Relaxed structures: P63/mmc BN(0001) on Pbcn CaB2O4(101)

10 cells of BN(0001) on 1 of CaB2O4(101), with [1-100] along [010]; the film is strained by +4.9% and −1.3% in the plane and +0.7% along its normal. The learned potential PET-MAD placed the film on the substrate, for up to three pairs of terminations. DFT then relaxed up to 6 Å on each side of the interface, with the rest of the substrate held and the rest of the film rigid, and the same atoms of each slab alone.

The strained slab of P63/mmc BN(0001) alone (60 B and 60 N atoms), relaxed in r2SCAN+rVV10:
120
Lattice="4.2764 0 0 0 13.1272 0 0 0 30.24" pbc="T T F"
B 1.232 0.266 6.74
N 2.671 0.266 6.739
N 0.533 1.579 6.739
B 3.37 1.579 6.741
B 1.232 2.892 6.741
N 2.672 2.892 6.739
N 0.533 4.204 6.739
B 3.37 4.204 6.74
B 1.232 5.517 6.74
N 2.672 5.517 6.738
N 0.533 6.83 6.738
B 3.37 6.83 6.739
B 1.232 8.142 6.741
N 2.672 8.142 6.738
N 0.533 9.455 6.738
B 3.37 9.455 6.74
B 1.232 10.768 6.74
N 2.671 10.768 6.739
N 0.533 12.081 6.739
B 3.37 12.081 6.74
N 1.179 0.265 10.102
B 2.62 0.265 10.103
B 0.482 1.577 10.102
N 3.318 1.578 10.102
N 1.18 2.89 10.102
B 2.62 2.89 10.102
B 0.482 4.203 10.102
N 3.318 4.203 10.102
N 1.179 5.516 10.102
B 2.62 5.515 10.102
B 0.482 6.828 10.102
N 3.318 6.828 10.102
N 1.179 8.141 10.103
B 2.62 8.141 10.102
B 0.482 9.454 10.102
N 3.318 9.454 10.102
N 1.179 10.766 10.102
B 2.62 10.766 10.102
B 0.482 12.079 10.102
N 3.318 12.079 10.102
B 1.199 0.276 13.494
N 2.639 0.276 13.495
N 0.501 1.589 13.495
B 3.337 1.589 13.494
B 1.199 2.902 13.494
N 2.639 2.902 13.495
N 0.501 4.214 13.495
B 3.337 4.214 13.494
B 1.199 5.527 13.494
N 2.639 5.527 13.495
N 0.501 6.84 13.495
B 3.337 6.84 13.494
B 1.199 8.153 13.494
N 2.639 8.152 13.495
N 0.501 9.465 13.495
B 3.337 9.465 13.494
B 1.199 10.778 13.494
N 2.639 10.778 13.495
N 0.501 12.091 13.495
B 3.337 12.091 13.494
N 1.187 0.275 16.749
B 2.628 0.275 16.748
B 0.49 1.588 16.748
N 3.325 1.588 16.749
N 1.187 2.901 16.749
B 2.628 2.901 16.748
B 0.49 4.214 16.748
N 3.325 4.213 16.749
N 1.187 5.526 16.749
B 2.628 5.526 16.748
B 0.49 6.839 16.748
N 3.325 6.839 16.749
N 1.187 8.152 16.749
B 2.628 8.152 16.748
B 0.49 9.465 16.748
N 3.325 9.464 16.749
N 1.187 10.777 16.749
B 2.628 10.777 16.748
B 0.49 12.09 16.748
N 3.325 12.09 16.749
B 1.21 0.264 20.139
N 2.651 0.264 20.139
N 0.512 1.577 20.139
B 3.348 1.577 20.139
B 1.21 2.89 20.139
N 2.651 2.89 20.139
N 0.512 4.202 20.139
B 3.348 4.202 20.139
B 1.21 5.515 20.139
N 2.651 5.515 20.139
N 0.512 6.828 20.139
B 3.348 6.828 20.139
B 1.21 8.141 20.139
N 2.651 8.141 20.139
N 0.512 9.453 20.139
B 3.348 9.453 20.139
B 1.21 10.766 20.139
N 2.651 10.766 20.139
N 0.512 12.079 20.139
B 3.348 12.079 20.139
N 1.16 0.266 23.502
B 2.6 0.266 23.5
B 0.462 1.579 23.5
N 3.298 1.579 23.502
N 1.16 2.892 23.502
B 2.6 2.892 23.5
B 0.462 4.205 23.5
N 3.298 4.204 23.502
N 1.16 5.517 23.502
B 2.6 5.517 23.5
B 0.462 6.83 23.5
N 3.298 6.83 23.502
N 1.16 8.142 23.502
B 2.6 8.143 23.5
B 0.462 9.455 23.5
N 3.298 9.455 23.502
N 1.16 10.768 23.502
B 2.6 10.768 23.5
B 0.462 12.081 23.5
N 3.298 12.081 23.502
